Relaxed point defects in Cr2Ta2O11 (R-3m)

Each is one defect in a periodic cell, named by the atoms that it adds and removes. Nearby atoms may have rearranged, and its site needn't be the most stable one. Unless it was free, the lattice is the bulk crystal's, which may come from another functional.

One O vacancy (Cr8O43Ta8, charge +2), loosely relaxed in r2SCAN+rVV10:
59
Lattice="-5.5271 -3.1911 7.9313 0 6.3821 7.9313 -5.5271 3.1911 -7.9313" pbc="T T T"
Ta -5.555 3.032 -4.789
O -4.128 3.874 -3.853
O -5.752 1.595 -3.598
O -9.599 0.817 -1.853
O -8.279 3.214 -1.765
O -4.07 0.792 -1.66
O -1.343 0.814 -1.742
O -6.941 5.645 -1.712
O -4.198 5.606 -1.703
O -5.566 7.986 -1.713
O -2.697 3.18 -1.568
Cr -5.558 6.409 -1.164
Cr -2.676 1.584 -1.118
Cr -9.161 2.102 -0.955
O -5.658 3.11 -0.493
O -8.367 1.613 0.306
O -2.623 1.525 0.449
O -5.551 6.407 0.406
Cr -5.578 3.165 1.07
O -4.159 3.973 1.513
O -5.537 1.621 1.665
O -6.893 3.998 1.68
O -4.17 8.689 1.85
Ta -2.744 4.774 2.65
Ta -5.531 -0.001 2.95
Ta -8.156 4.813 3.047
O -2.784 3.241 3.789
O -4.09 5.632 3.789
O -6.887 0.767 4.034
O -4.145 0.811 3.953
O -1.365 0.894 3.952
O -8.247 3.142 3.958
O -9.654 5.513 3.966
O -6.859 5.568 4.143
Ta -2.767 1.723 4.899
Ta -8.289 1.582 5.031
Ta -5.275 6.248 5.008
O -4.197 2.488 6.157
O -6.898 2.458 6.314
O -5.566 4.879 6.386
Cr -5.526 3.232 6.821
O -5.149 -0.282 7.451
O -8.41 4.994 7.503
O -2.704 4.774 7.57
O -5.444 3.129 8.383
Cr -5.431 -0.089 9.139
Cr -8.331 4.848 9.06
Cr -2.739 4.764 9.141
O -6.836 0.729 9.386
O -8.228 3.205 9.432
O -6.969 5.618 9.6
O -4.108 5.566 9.63
O -4.19 0.749 9.721
O -2.742 3.181 9.688
O -1.376 5.535 9.74
O -5.472 -1.557 9.79
O -6.906 2.336 11.711
O -5.538 4.746 11.827
Ta -5.585 3.107 12.791

One Ta vacancy (Cr8O44Ta7, charge -5), relaxed in r2SCAN+rVV10:
59
Lattice="-5.5271 -3.1911 7.9313 0 6.3821 7.9313 -5.5271 3.1911 -7.9313" pbc="T T T"
O -5.566 1.605 -3.903
O -4.157 3.991 -3.911
O -6.87 5.606 -1.651
O -9.661 0.804 -1.628
O -6.945 0.795 -1.618
O -4.103 0.812 -1.643
O -1.389 0.797 -1.62
O -8.289 3.15 -1.644
O -2.749 3.157 -1.633
O -4.162 5.613 -1.629
O -5.531 7.968 -1.622
Cr -8.285 1.596 -1.087
Cr -2.762 1.599 -1.089
Cr -5.522 6.377 -1.092
O -5.525 3.19 -0.449
O -8.256 1.624 0.491
O -2.802 1.618 0.488
O -5.53 6.332 0.485
Cr -5.527 3.189 1.132
O -5.519 1.627 1.673
O -6.876 3.976 1.674
O -4.174 3.971 1.677
Ta -5.529 -0.038 2.927
Ta -8.321 4.803 2.928
Ta -2.735 4.805 2.925
O -6.908 0.774 3.93
O -8.302 3.205 3.934
O -6.933 5.578 3.949
O -4.123 5.605 3.93
O -5.531 -1.61 4.02
O -4.171 0.78 3.954
O -1.405 0.808 3.974
O -2.771 3.221 3.953
O -9.684 5.586 4.021
O -1.371 5.59 4.02
Ta -8.387 1.539 4.904
Ta -2.671 1.542 4.902
Ta -5.529 6.493 4.908
O -6.871 2.412 6.251
O -4.165 2.414 6.271
O -5.513 4.754 6.262
Cr -5.522 3.192 6.807
O -5.529 0.041 7.421
O -8.252 4.764 7.415
O -2.796 4.766 7.424
O -5.528 3.191 8.402
Cr -5.526 0.028 9.014
Cr -8.261 4.767 9.008
Cr -2.789 4.769 9.017
O -5.521 -1.468 9.49
O -9.558 5.509 9.492
O -1.493 5.516 9.495
O -6.916 0.809 9.617
O -4.138 0.818 9.605
O -8.27 3.169 9.598
O -2.766 3.169 9.604
O -6.886 5.578 9.602
O -4.161 5.59 9.609
Ta -5.527 3.19 12.987

One Ta vacancy (Cr8O44Ta7, charge -4, atomic moments summing to 0.9 μB), loosely relaxed in r2SCAN+rVV10:
59
Lattice="-5.5271 -3.1911 7.9313 0 6.3821 7.9313 -5.5271 3.1911 -7.9313" pbc="T T T"
O -5.634 1.648 -3.856
O -6.915 3.914 -3.9
O -4.161 3.984 -3.93
O -6.937 0.812 -1.657
O -4.101 0.809 -1.659
O -8.269 3.149 -1.685
O -6.875 5.611 -1.663
O -9.658 0.807 -1.63
O -1.39 0.795 -1.613
O -2.744 3.162 -1.632
O -4.159 5.615 -1.63
O -5.535 7.97 -1.615
Cr -8.285 1.596 -1.105
Cr -2.765 1.6 -1.091
Cr -5.523 6.376 -1.094
O -5.528 3.189 -0.437
O -8.243 1.634 0.469
O -2.812 1.619 0.484
O -5.533 6.326 0.482
Cr -5.532 3.187 1.142
O -5.521 1.625 1.685
O -6.879 3.975 1.685
O -4.177 3.97 1.7
Ta -5.539 -0.041 2.933
Ta -8.329 4.796 2.934
Ta -2.714 4.82 2.87
O -6.908 0.773 3.939
O -8.305 3.204 3.943
O -2.721 3.182 3.918
O -4.127 5.643 3.907
O -5.538 -1.612 4.025
O -4.18 0.801 3.973
O -9.689 5.582 4.028
O -6.92 5.557 3.966
O -1.384 5.582 4.017
Ta -8.414 1.523 4.894
Ta -2.72 1.568 4.933
Ta -5.529 6.445 4.929
O -6.838 2.431 6.237
O -5.506 4.782 6.248
O -4.136 2.412 6.256
Cr -5.503 3.205 6.792
O -5.511 0.045 7.419
O -2.828 4.749 7.442
O -8.245 4.782 7.415
O -5.515 3.202 8.38
Cr -5.515 0.015 9.01
Cr -8.266 4.784 9.006
Cr -2.787 4.77 9.034
O -5.526 -1.482 9.486
O -9.568 5.514 9.492
O -1.482 5.52 9.483
O -6.913 0.808 9.612
O -4.139 0.81 9.606
O -8.268 3.172 9.594
O -2.76 3.173 9.635
O -6.89 5.582 9.6
O -4.153 5.595 9.641
Ta -5.539 3.183 12.992

One interstitial O atom (Cr8O45Ta8, charge -2), loosely relaxed in r2SCAN+rVV10:
61
Lattice="-5.5271 -3.1911 7.9313 0 6.3821 7.9313 -5.5271 3.1911 -7.9313" pbc="T T T"
Ta -5.559 3.191 -4.983
O -4.379 4.134 -3.837
O -2.772 3.166 -1.867
O -1.46 0.758 -1.819
O -5.442 7.835 -1.818
O -9.715 0.769 -1.681
O -4.181 0.819 -1.738
O -8.304 3.109 -1.721
O -6.827 5.496 -1.749
O -4.135 5.424 -1.478
Cr -2.78 1.638 -1.275
Cr -8.313 1.523 -1.211
Cr -5.482 6.309 -1.139
O -5.514 3.067 -0.477
O -2.735 1.688 0.304
O -8.228 1.496 0.357
O -5.579 6.445 0.428
Cr -5.563 3.205 1.092
O -6.891 4.094 1.478
O -4.196 4.019 1.65
O -9.518 -0.727 1.841
O -5.591 1.684 1.782
O -8.21 6.405 1.872
Ta -2.76 4.731 2.864
Ta -5.567 0.009 2.991
O -8.09 2.554 2.973
Ta -8.269 4.481 3.109
O -1.534 0.699 3.876
O -2.772 3.148 3.923
O -6.718 5.351 3.86
O -5.549 7.931 3.908
O -7 0.628 3.975
O -4.037 5.585 3.979
O -4.27 0.86 4.091
Ta -8.341 1.842 4.774
O -8.563 3.766 4.899
Ta -5.5 6.322 4.929
Ta -2.773 1.583 5.011
O -6.719 2.319 6.019
O -7.015 7.085 6.079
O -5.507 4.746 6.254
O -4.049 2.418 6.354
Cr -5.497 3.154 6.752
O -5.437 -0.026 7.467
O -8.375 4.823 7.537
O -2.841 4.635 7.597
O -5.684 3.11 8.314
Cr -5.527 0.001 9.04
Cr -8.248 4.811 9.102
Cr -2.719 4.723 9.169
O -6.957 0.745 9.491
O -6.817 5.545 9.516
O -1.304 5.576 9.535
O -5.485 -1.56 9.616
O -4.262 0.874 9.645
O -8.271 3.231 9.629
O -4.023 5.592 9.763
O -6.848 2.279 11.793
O -4.128 2.477 11.777
O -5.544 4.754 11.873
Ta -5.504 3.121 12.834

One interstitial Cr atom (Cr9O44Ta8, charge +6), loosely relaxed in r2SCAN+rVV10:
61
Lattice="-5.5271 -3.1911 7.9313 0 6.3821 7.9313 -5.5271 3.1911 -7.9313" pbc="T T T"
Ta -5.727 3.216 -4.876
O -5.331 1.652 -3.884
O -6.83 3.948 -3.591
O -5.495 7.756 -2.08
O -4.392 5.289 -1.955
O -1.338 0.682 -1.605
O -9.62 0.757 -1.569
O -4.107 0.774 -1.571
O -6.995 0.868 -1.567
O -8.395 3.108 -1.516
O -6.974 5.652 -1.44
Cr -5.518 6.338 -1.344
Cr -2.702 1.58 -1.195
Cr -8.332 1.566 -1.017
O -5.679 3.413 -0.353
O -2.688 1.819 0.347
O -5.185 6.621 0.341
O -8.305 1.502 0.808
Cr -5.522 3.219 1.191
O -5.369 1.54 1.488
O -8.119 6.264 1.504
O -4.15 4.007 1.726
O -6.872 8.685 1.796
O -0.133 1.659 1.907
O -6.856 3.813 1.958
Cr -8.166 0.451 2.116
Ta -5.225 0.069 2.762
Ta -2.72 4.685 2.947
Ta -8.3 4.862 3.063
O -7.067 1.086 3.387
O -9.353 0.724 3.494
O -5.738 -1.29 4.028
O -4.097 0.88 3.971
O -4.091 5.529 4.011
O -6.89 5.718 4.006
O -2.595 3.171 4.071
O -8.412 3.331 4.191
Ta -8.206 1.651 5.042
Ta -5.404 6.377 4.991
Ta -2.817 1.658 5.142
O -8.217 -0.118 5.906
O -6.855 2.29 6.189
O -5.595 4.765 6.299
O -4.149 2.424 6.375
Cr -5.551 3.217 6.848
O -8.421 4.566 7.406
O -2.614 4.791 7.501
O -5.387 -0.096 7.628
O -5.651 3.231 8.401
Cr -9.239 4.238 8.691
Cr -2.656 4.662 9.052
Cr -5.532 0.016 9.183
O -6.919 0.88 9.547
O -8.399 3.217 9.598
O -4.095 5.381 9.639
O -9.608 5.713 9.553
O -7.107 5.681 9.67
O -4.189 0.781 9.8
O -6.9 2.549 11.74
O -4.1 2.735 11.837
Ta -5.621 3.411 12.758

One interstitial Cr atom (Cr9O44Ta8, charge +5, atomic moments summing to 0.9 μB), loosely relaxed in r2SCAN+rVV10:
61
Lattice="-5.5271 -3.1911 7.9313 0 6.3821 7.9313 -5.5271 3.1911 -7.9313" pbc="T T T"
Ta -5.725 3.217 -4.865
O -5.332 1.656 -3.873
O -6.883 3.941 -3.636
O -5.479 7.738 -2.083
O -4.383 5.281 -1.955
O -9.612 0.728 -1.56
O -1.337 0.682 -1.597
O -4.1 0.778 -1.574
O -6.982 0.868 -1.575
O -8.408 3.099 -1.558
O -6.969 5.632 -1.474
Cr -5.516 6.313 -1.348
Cr -2.695 1.585 -1.19
Cr -8.327 1.565 -1.035
O -5.669 3.403 -0.355
O -5.14 6.627 0.329
O -2.686 1.818 0.353
O -8.315 1.564 0.754
Cr -5.509 3.216 1.191
O -5.331 1.558 1.494
O -8.131 6.265 1.504
O -4.143 4.021 1.715
O -7.069 -0.648 1.787
O -6.879 8.676 1.808
O -0.134 1.637 1.864
O -6.848 3.818 1.961
Cr -8.251 0.537 2.101
Ta -5.349 0.009 2.722
Ta -2.72 4.69 2.954
Ta -8.286 4.848 3.057
O -7.065 1.095 3.426
O -9.406 0.779 3.538
O -4.222 0.907 3.992
O -4.093 5.534 4.015
O -6.883 5.727 4
O -5.682 -1.333 4.064
O -2.629 3.161 4.051
O -8.407 3.361 4.231
Ta -8.178 1.642 5.012
Ta -5.408 6.378 5
Ta -2.902 1.626 5.089
O -8.206 -0.114 5.922
O -6.829 2.292 6.19
O -5.589 4.772 6.306
O -4.13 2.442 6.402
Cr -5.545 3.22 6.858
O -8.364 4.575 7.416
O -2.608 4.799 7.506
O -5.39 -0.078 7.617
O -5.655 3.226 8.412
Cr -9.189 4.244 8.694
Cr -2.665 4.667 9.059
Cr -5.528 0.005 9.176
O -6.909 0.865 9.56
O -8.369 3.198 9.595
O -4.104 5.385 9.631
O -9.589 5.704 9.559
O -4.181 0.754 9.81
O -6.894 2.527 11.763
O -4.091 2.727 11.822
Ta -5.596 3.371 12.784

One interstitial Ta atom (Cr8O44Ta9, charge +5), loosely relaxed in r2SCAN+rVV10:
61
Lattice="-5.5271 -3.1911 7.9313 0 6.3821 7.9313 -5.5271 3.1911 -7.9313" pbc="T T T"
Ta -5.703 3.186 -4.923
O -4.217 5.73 -1.957
O -4.126 0.883 -1.811
O -1.417 0.854 -1.806
O -8.309 3.08 -1.805
O -9.622 0.75 -1.705
O -6.968 0.76 -1.722
O -2.77 3.281 -1.501
O -6.9 5.534 -1.48
Cr -8.294 1.556 -1.231
Cr -2.764 1.57 -1.176
Cr -5.542 6.441 -1.138
O -5.538 3.017 -0.363
O -2.77 1.418 0.377
O -5.287 6.423 0.406
O -8.288 1.664 0.451
Cr -5.636 3.188 1.189
O -6.878 4.221 1.515
O -9.531 -0.608 1.671
O -7.058 -0.621 1.69
O -4.179 3.755 1.769
O -1.359 3.752 1.753
O -10.474 1.691 1.933
O -6.117 1.684 1.934
Ta -8.286 1.061 2.282
Ta -2.759 4.7 2.88
Ta -8.29 4.773 2.939
Ta -5.344 -0.007 3.014
O -8.283 2.777 3.338
O -4.146 5.627 3.828
O -9.495 0.585 3.895
O -7.07 0.591 3.904
O -5.7 7.937 3.903
O -4.145 0.95 4.01
O -1.349 0.958 4.031
O -9.664 5.3 4.115
O -6.899 5.305 4.091
O -2.762 3.31 4.161
Ta -5.484 6.313 4.912
Ta -2.755 1.728 5.148
Ta -8.287 1.534 5.259
O -6.846 2.56 5.973
O -5.376 4.822 6.305
O -0.182 4.814 6.306
O -4.164 2.337 6.435
Cr -5.509 3.254 6.793
O -8.287 4.746 7.448
O -5.508 -0.171 7.565
O -2.764 4.61 7.602
O -5.76 3.227 8.337
Cr -8.295 4.732 9.009
Cr -5.421 0 9.117
Cr -2.767 4.842 9.142
O -4.187 1.038 9.458
O -8.292 3.191 9.547
O -4.165 5.714 9.534
O -1.382 5.729 9.543
O -2.762 3.38 9.934
O -6.883 2.427 11.74
O -5.357 4.755 11.866
Ta -5.558 3.118 12.845

One interstitial Ta atom (Cr8O44Ta9, charge +4, atomic moments summing to 0.9 μB), loosely relaxed in r2SCAN+rVV10:
61
Lattice="-5.5271 -3.1911 7.9313 0 6.3821 7.9313 -5.5271 3.1911 -7.9313" pbc="T T T"
Ta -5.655 3.142 -4.958
O -4.125 0.913 -1.814
O -1.42 0.885 -1.814
O -8.308 3.076 -1.812
O -9.629 0.765 -1.697
O -6.964 0.772 -1.711
O -2.768 3.31 -1.501
O -6.899 5.514 -1.516
Cr -8.295 1.564 -1.216
Cr -2.763 1.603 -1.179
Cr -5.567 6.437 -1.143
O -5.536 3.038 -0.362
O -2.767 1.435 0.375
O -5.329 6.416 0.405
O -8.291 1.693 0.461
Cr -5.641 3.199 1.192
O -6.884 4.234 1.528
O -9.511 -0.554 1.722
O -7.094 -0.576 1.755
O -1.356 3.745 1.772
O -4.187 3.753 1.782
O -10.496 1.716 1.935
O -6.094 1.702 1.924
Ta -8.284 0.986 2.276
Ta -2.758 4.741 2.848
Ta -5.389 -0.042 2.981
Ta -8.287 4.736 2.964
O -8.281 2.783 3.375
O -9.509 0.615 3.927
O -7.05 0.628 3.938
O -4.146 5.613 3.862
O -5.695 7.916 3.895
O -4.155 0.922 3.969
O -1.34 0.934 3.981
O -2.77 3.306 4.144
O -9.663 5.297 4.135
O -6.898 5.296 4.115
Ta -5.485 6.3 4.933
Ta -2.75 1.708 5.062
Ta -8.283 1.572 5.246
O -9.743 2.568 5.991
O -6.845 2.586 5.995
O -5.342 4.826 6.324
O -0.218 4.817 6.313
O -4.162 2.318 6.398
Cr -5.48 3.246 6.793
O -8.285 4.833 7.383
O -5.513 -0.156 7.572
O -2.767 4.567 7.61
O -5.709 3.208 8.342
Cr -8.303 4.66 8.935
Cr -5.418 0.011 9.127
Cr -2.767 4.821 9.148
O -4.181 1.051 9.475
O -8.298 3.085 9.524
O -4.166 5.699 9.524
O -1.38 5.712 9.529
O -2.763 3.378 9.965
O -6.881 2.416 11.766
O -5.366 4.735 11.853
Ta -5.556 3.109 12.861

O in place of one Cr atom (Cr7O45Ta8, charge +2, atomic moments summing to 1.7 μB), loosely relaxed in r2SCAN+rVV10:
60
Lattice="-5.5271 -3.1911 7.9313 0 6.3821 7.9313 -5.5271 3.1911 -7.9313" pbc="T T T"
Ta -5.606 3.193 -4.922
O -6.969 3.875 -3.833
O -2.7 3.004 -2.056
O -6.944 0.953 -1.862
O -1.352 0.652 -1.587
O -4.26 5.366 -1.615
O -8.293 3.201 -1.454
Cr -2.747 1.526 -1.265
Cr -8.333 1.59 -1.321
Cr -5.547 6.339 -1.183
O -8.493 1.166 0.342
O -2.805 1.785 0.274
O -5.638 6.416 0.378
O -3.126 5.637 0.942
O -4.612 0.262 1.455
O -0.118 1.495 1.603
O -7.069 -0.619 1.716
O -4.635 3.75 1.652
O -9.607 3.751 1.677
O -6.871 3.777 1.745
O -5.714 3.657 2.461
Ta -2.875 4.603 2.728
Ta -8.397 4.773 2.976
Ta -5.652 -0.062 3.144
O -9.691 0.922 3.825
O -6.898 1.161 3.788
O -2.969 2.984 3.767
O -4.233 5.465 3.77
O -6.998 5.709 3.852
O -5.358 7.967 3.948
O -1.579 5.309 4.031
O -4.213 0.524 4.213
O -8.431 3.37 4.211
Ta -5.486 6.306 4.869
Ta -8.353 1.623 4.982
Ta -2.862 1.622 5.011
O -4.065 -2.236 5.825
O -10.87 4.7 6.139
O -5.675 4.748 6.149
O -4.239 2.418 6.245
O -1.442 2.495 6.16
O -4.105 7.055 6.178
O -6.968 2.326 6.311
Cr -5.625 3.192 6.778
O -8.3 4.951 7.448
O -5.512 -0.069 7.483
O -2.723 4.866 7.476
O -5.597 3.242 8.343
Cr -8.415 5.842 8.73
Cr -2.749 4.64 9.024
Cr -5.503 -0.117 9.051
O -2.792 3.043 9.373
O -9.829 5.563 9.507
O -6.833 0.716 9.642
O -8.097 3.294 9.733
O -4.292 5.262 9.672
O -1.532 5.471 9.759
O -4.335 2.508 11.617
O -6.001 4.693 11.892
Ta -5.756 3.024 12.815

O in place of one Cr atom (Cr7O45Ta8, charge +4, atomic moments summing to 1.7 μB), loosely relaxed in r2SCAN+rVV10:
60
Lattice="-5.5271 -3.1911 7.9313 0 6.3821 7.9313 -5.5271 3.1911 -7.9313" pbc="T T T"
Ta -5.471 3.246 -5.029
O -5.479 1.646 -4.009
O -4.018 0.754 -1.76
O -8.275 3.216 -1.806
O -6.808 0.9 -1.698
O -9.545 0.806 -1.522
O -4.244 5.368 -1.527
O -1.377 0.712 -1.245
Cr -2.759 1.614 -1.198
Cr -5.599 6.31 -1.198
Cr -8.133 1.71 -1.133
O -4.833 3.498 0.277
O -8.027 1.806 0.426
O -2.952 1.984 0.449
O -5.814 6.328 0.355
O -3.658 3.546 0.536
O -4.766 0.047 1.223
O -2.907 6.239 1.583
O -6.985 3.713 1.962
O -5.907 3.279 2.337
Ta -8.619 4.999 3.065
Ta -2.573 4.96 3.102
Ta -5.831 -0.073 3.2
O -4.227 0.795 3.734
O -1.457 0.782 3.778
O -7.011 1.193 3.78
O -2.883 3.215 3.781
O -4.254 5.541 3.794
O -9.691 0.916 3.901
O -7.049 5.713 3.875
O -8.618 3.492 4.231
O -1.468 5.768 4.287
O -5.842 -1.358 4.505
Ta -2.859 1.601 4.762
Ta -5.579 6.37 4.843
Ta -8.396 1.819 5.015
O -8.185 -0.165 5.952
O -1.385 2.472 5.996
O -4.238 2.382 6.065
O -5.573 4.762 6.113
O -6.966 2.383 6.247
O -10.89 4.711 6.202
Cr -5.545 3.196 6.682
O -2.743 4.75 7.338
O -5.578 0.144 7.532
O -8.184 4.77 7.536
O -5.44 3.226 8.249
Cr -2.644 4.627 8.891
Cr -5.521 0.045 9.093
Cr -8.363 4.676 9.086
O -2.746 3.075 9.415
O -5.54 -1.564 9.498
O -9.743 5.505 9.495
O -1.467 5.56 9.495
O -4.105 0.77 9.658
O -4.215 5.326 9.653
O -6.809 0.885 9.76
O -7.05 5.385 9.87
O -4.366 2.852 11.784
Ta -5.48 3.306 13.325

O in place of one Cr atom (Cr7O45Ta8, charge -2), loosely relaxed in r2SCAN+rVV10:
60
Lattice="-5.5271 -3.1911 7.9313 0 6.3821 7.9313 -5.5271 3.1911 -7.9313" pbc="T T T"
Ta -5.492 3.165 -5.004
O -6.812 3.975 -3.904
O -1.572 0.942 -2.021
O -8.332 3.126 -1.717
O -6.863 5.586 -1.657
O -4.265 0.919 -1.551
O -5.673 8.019 -1.61
O -9.763 0.819 -1.55
O -2.915 3.283 -1.526
Cr -8.348 1.55 -1.16
Cr -2.814 1.653 -1.17
Cr -5.514 6.438 -1.193
O -5.899 3.416 -0.274
O -2.561 1.488 0.37
O -8.248 1.568 0.414
O -5.403 6.35 0.378
O -6.247 3.564 0.896
O -7.347 4.356 1.045
O -5.794 1.445 1.723
O -4.281 4.052 1.956
Ta -5.515 0.126 2.844
Ta -2.912 4.699 2.854
Ta -8.279 4.768 3.07
O -8.015 3.006 3.723
O -6.664 5.403 3.836
O -9.571 0.71 3.922
O -4.05 0.861 3.88
O -5.525 7.938 3.941
O -2.631 3.215 4.063
O -6.81 0.558 4.248
O -3.917 5.711 4.192
O -9.461 5.381 4.327
Ta -8.216 1.552 4.965
Ta -2.729 1.59 4.976
Ta -5.466 6.362 5.001
O -9.685 2.569 6.004
O -7.047 7.102 6.099
O -4.188 2.377 6.227
O -6.909 2.463 6.255
O -5.495 4.774 6.299
Cr -5.513 3.188 6.804
O -8.166 4.819 7.527
O -5.414 0.045 7.555
O -2.722 4.575 7.569
O -5.496 3.152 8.378
Cr -5.543 0.009 9.125
Cr -8.307 4.733 9.096
Cr -2.785 4.781 9.13
O -6.979 0.699 9.533
O -8.351 3.145 9.54
O -4.131 5.66 9.462
O -5.491 -1.576 9.648
O -9.701 5.54 9.569
O -1.417 5.592 9.644
O -4.287 0.859 9.828
O -6.999 5.404 9.835
O -2.873 3.307 9.914
O -6.689 2.369 11.655
O -5.147 4.662 11.767
Ta -5.559 3.22 12.795

O in place of one Cr atom (Cr7O45Ta8, charge -4), loosely relaxed in r2SCAN+rVV10:
60
Lattice="-5.5271 -3.1911 7.9313 0 6.3821 7.9313 -5.5271 3.1911 -7.9313" pbc="T T T"
Ta -5.506 3.136 -4.967
O -6.792 3.914 -3.812
O -1.56 0.959 -2.139
O -7.026 0.779 -1.815
O -4.227 0.949 -1.593
O -8.233 3.206 -1.519
O -2.865 3.301 -1.524
O -5.545 8.123 -1.52
Cr -8.374 1.577 -1.156
Cr -2.755 1.652 -1.231
Cr -5.49 6.506 -1.221
O -5.883 3.611 -0.451
O -2.457 1.43 0.299
O -5.397 6.36 0.339
O -8.396 1.456 0.419
O -6.437 3.357 0.647
O -7.381 4.581 1.155
O -6.991 -0.645 1.714
O -4.26 4.341 1.755
O -5.407 1.625 2.009
Ta -5.468 0.119 2.908
Ta -8.169 4.69 2.911
Ta -2.952 4.653 2.877
O -7.991 2.946 3.641
O -2.896 2.96 3.831
O -9.561 0.673 3.948
O -6.682 5.353 3.923
O -5.487 7.863 3.899
O -4.014 0.469 4.143
O -9.445 5.359 4.205
O -6.809 0.542 4.261
O -3.96 5.552 4.294
Ta -2.74 1.531 5.038
Ta -8.218 1.561 4.961
Ta -5.496 6.325 5.049
O -9.678 2.613 5.939
O -4.237 -2.226 6.126
O -1.361 2.589 6.137
O -4.197 2.423 6.191
O -6.908 2.498 6.211
O -5.517 4.821 6.428
Cr -5.523 3.199 6.837
O -5.414 0 7.581
O -2.709 4.508 7.615
O -8.212 4.631 7.588
O -5.516 3.1 8.414
Cr -5.601 -0.006 9.155
Cr -8.269 4.811 9.16
Cr -2.796 4.818 9.162
O -4.136 5.734 9.42
O -7.044 0.722 9.495
O -9.707 5.574 9.561
O -5.565 -1.577 9.739
O -1.41 5.625 9.668
O -4.383 0.829 9.892
O -8.178 3.355 9.924
O -2.924 3.437 10.052
O -5.393 4.471 11.453
O -6.707 2.035 11.851
Ta -5.487 3.115 12.669

O in place of one Cr atom (Cr7O45Ta8, charge +3, atomic moments summing to 0.8 μB), loosely relaxed in r2SCAN+rVV10:
60
Lattice="-5.5271 -3.1911 7.9313 0 6.3821 7.9313 -5.5271 3.1911 -7.9313" pbc="T T T"
Ta -5.586 3.231 -4.984
O -6.913 3.9 -3.867
O -6.913 0.833 -1.882
O -4.118 0.798 -1.792
O -9.631 0.934 -1.671
O -4.206 5.436 -1.636
O -5.304 7.944 -1.545
O -1.397 0.709 -1.429
O -8.137 3.221 -1.426
Cr -2.794 1.626 -1.207
Cr -8.173 1.574 -1.124
Cr -5.527 6.343 -1.145
O -2.93 1.886 0.327
O -8.067 1.362 0.432
O -5.421 3.167 0.443
O -5.67 6.251 0.42
O -3.41 5.388 1.227
O -7.177 4.115 1.269
O -4.785 0.355 1.425
O -6.05 3.475 1.474
Ta -8.475 4.905 3.03
Ta -5.623 -0.06 3.189
Ta -2.574 4.576 3.164
O -9.635 0.835 3.817
O -6.85 1.198 3.763
O -2.971 2.918 3.821
O -4.125 5.473 3.809
O -6.88 5.589 3.781
O -5.392 7.931 3.791
O -8.45 3.339 4.056
O -4.15 0.463 4.225
O -1.35 5.298 4.306
Ta -5.467 6.337 4.832
Ta -8.339 1.657 4.95
Ta -2.808 1.469 5.136
O -8.176 -0.101 5.935
O -1.387 2.564 6.087
O -5.537 4.748 6.111
O -6.936 2.402 6.219
O -4.187 2.372 6.261
Cr -5.569 3.205 6.735
O -8.143 4.882 7.432
O -2.781 4.867 7.435
O -5.537 0.04 7.491
O -5.609 3.264 8.302
Cr -2.803 4.766 8.996
Cr -8.385 4.951 8.979
Cr -5.522 -0.01 9.056
O -9.861 5.53 9.349
O -5.562 -1.596 9.546
O -2.852 3.208 9.491
O -4.163 0.771 9.622
O -4.384 5.368 9.595
O -1.572 5.64 9.644
O -6.872 0.794 9.66
O -8.214 3.2 9.655
O -7.159 5.562 9.836
O -4.209 2.642 11.898
O -5.929 4.712 12.044
Ta -5.563 3.224 13.189

O in place of one Cr atom (Cr7O45Ta8, charge +1, atomic moments summing to 0.9 μB), loosely relaxed in r2SCAN+rVV10:
60
Lattice="-5.5271 -3.1911 7.9313 0 6.3821 7.9313 -5.5271 3.1911 -7.9313" pbc="T T T"
Ta -5.557 3.191 -4.997
O -6.958 3.8 -3.892
O -4.102 0.774 -1.754
O -6.916 0.899 -1.801
O -1.363 0.678 -1.584
O -4.235 5.378 -1.605
O -8.293 3.233 -1.506
Cr -2.728 1.583 -1.256
Cr -8.333 1.584 -1.248
Cr -5.549 6.351 -1.23
O -8.459 1.332 0.298
O -2.78 1.831 0.287
O -5.699 6.458 0.325
O -3.379 5.501 1.22
O -4.63 0.291 1.397
O -9.576 3.827 1.619
O -7.109 -0.624 1.653
O -4.664 3.522 1.782
O -6.904 3.802 1.781
O -5.731 3.796 2.523
Ta -2.835 4.61 2.93
Ta -8.397 4.798 2.955
Ta -5.683 -0.008 3.076
O -6.928 1.217 3.712
O -2.879 2.915 3.744
O -9.683 0.867 3.844
O -4.215 5.419 3.946
O -7.008 5.683 3.897
O -5.364 7.922 3.851
O -1.531 5.392 4.077
O -4.243 0.538 4.151
O -8.533 3.387 4.184
Ta -5.539 6.371 4.931
Ta -2.824 1.496 5.004
Ta -8.353 1.658 4.976
O -4.109 -2.289 5.899
O -8.171 -0.133 5.882
O -1.407 2.479 6.082
O -10.873 4.696 6.075
O -6.936 2.367 6.219
O -4.206 2.449 6.155
O -5.636 4.774 6.215
Cr -5.576 3.194 6.735
O -8.324 4.79 7.403
O -2.757 4.863 7.422
O -5.575 -0.017 7.493
O -5.546 3.166 8.303
Cr -2.763 4.689 8.979
Cr -8.379 4.956 8.962
Cr -5.501 -0.047 9.062
O -2.772 3.111 9.387
O -9.851 5.543 9.431
O -5.618 -1.629 9.58
O -4.324 5.286 9.622
O -6.77 0.797 9.706
O -8.104 3.369 9.696
O -1.548 5.552 9.663
O -4.336 2.581 11.568
O -6.022 4.763 11.873
Ta -5.655 3.135 12.843
